Relaxed surfaces of PrPdHg5 (P4/mmm)

Miller indices refer to the conventional cell with roughly a = 4.9 Å, c = 7.3 Å. A slab's termination, or an adsorbate's site, needn't be the most stable one. Unless it was free, the lattice is the bulk crystal's, which may come from another functional.

A (001) slab with S added as an adsorbate (10 Hg, 2 Pd, 2 Pr and 1 S atoms), relaxed in RPBE with the first 9 atoms held:
15
Lattice="7.0518 0 0 0 7.0518 0 0 0 22.9531" pbc="T T F"
Pd 0 0 7.27
Hg 1.919 1.919 7.849
Hg 5.133 1.919 7.849
Hg 1.919 5.133 7.849
Hg 5.133 5.133 7.849
Pr 0 0 10.09
Hg 3.526 0 10.227
Hg 0 3.526 10.227
Pr 3.526 3.526 10.363
Hg 1.734 1.734 12.386
Hg 5.318 1.734 12.386
Hg 1.734 5.318 12.386
Hg 5.317 5.317 12.385
Pd 3.526 3.526 13.373
S -0.001 -0.001 13.532

A (001) slab with S added as an adsorbate (10 Hg, 2 Pd, 2 Pr and 1 S atoms), relaxed in RPBE with the first 9 atoms held:
15
Lattice="7.0518 0 0 0 7.0518 0 0 0 22.9531" pbc="T T F"
Pd 0 0 7.27
Hg 1.919 1.919 7.849
Hg 5.133 1.919 7.849
Hg 1.919 5.133 7.849
Hg 5.133 5.133 7.849
Pr 0 0 10.09
Hg 3.526 0 10.227
Hg 0 3.526 10.227
Pr 3.526 3.526 10.363
Hg 5.597 1.613 12.487
Hg 5.597 5.439 12.487
Hg 1.633 1.595 12.569
Hg 1.633 5.456 12.569
Pd 3.426 3.526 13.237
S 5.463 3.526 14.335

A (001) slab with SH added as an adsorbate (1 H, 10 Hg, 2 Pd, 2 Pr and 1 S atoms), relaxed in RPBE with the first 9 atoms held:
16
Lattice="7.0518 0 0 0 7.0518 0 0 0 22.9531" pbc="T T F"
Pd 0 0 7.27
Hg 1.919 1.919 7.849
Hg 5.133 1.919 7.849
Hg 1.919 5.133 7.849
Hg 5.133 5.133 7.849
Pr 0 0 10.09
Hg 3.526 0 10.227
Hg 0 3.526 10.227
Pr 3.526 3.526 10.363
Hg 1.517 1.501 12.51
Hg 5.413 1.607 12.518
Hg 1.609 5.396 12.529
Hg 5.382 5.39 12.483
Pd 3.566 3.552 13.346
S 2.275 2.325 14.986
H 3.103 1.272 15.207

A (001) slab with SH added as an adsorbate (1 H, 10 Hg, 2 Pd, 2 Pr and 1 S atoms), relaxed in RPBE with the first 9 atoms held:
16
Lattice="7.0518 0 0 0 7.0518 0 0 0 22.9531" pbc="T T F"
Pd 0 0 7.27
Hg 1.919 1.919 7.849
Hg 5.133 1.919 7.849
Hg 1.919 5.133 7.849
Hg 5.133 5.133 7.849
Pr 0 0 10.09
Hg 3.526 0 10.227
Hg 0 3.526 10.227
Pr 3.526 3.526 10.363
Hg 5.543 1.571 12.522
Hg 1.703 1.684 12.509
Hg 1.703 5.368 12.509
Hg 5.543 5.481 12.522
Pd 3.632 3.526 13.327
H 6.549 3.526 14.537
S 5.3 3.526 15.059

A (001) slab (10 Hg, 2 Pd and 2 Pr atoms), relaxed in RPBE with the first 9 atoms held:
14
Lattice="7.0518 0 0 0 7.0518 0 0 0 22.9531" pbc="T T F"
Pd 0 0 7.27
Hg 1.919 1.919 7.849
Hg 5.133 1.919 7.849
Hg 1.919 5.133 7.849
Hg 5.133 5.133 7.849
Pr 0 0 10.09
Hg 3.526 0 10.227
Hg 0 3.526 10.227
Pr 3.526 3.526 10.363
Hg 1.611 1.608 12.585
Hg 5.442 1.611 12.583
Hg 1.608 5.44 12.583
Hg 5.439 5.442 12.582
Pd 3.525 3.525 13.18
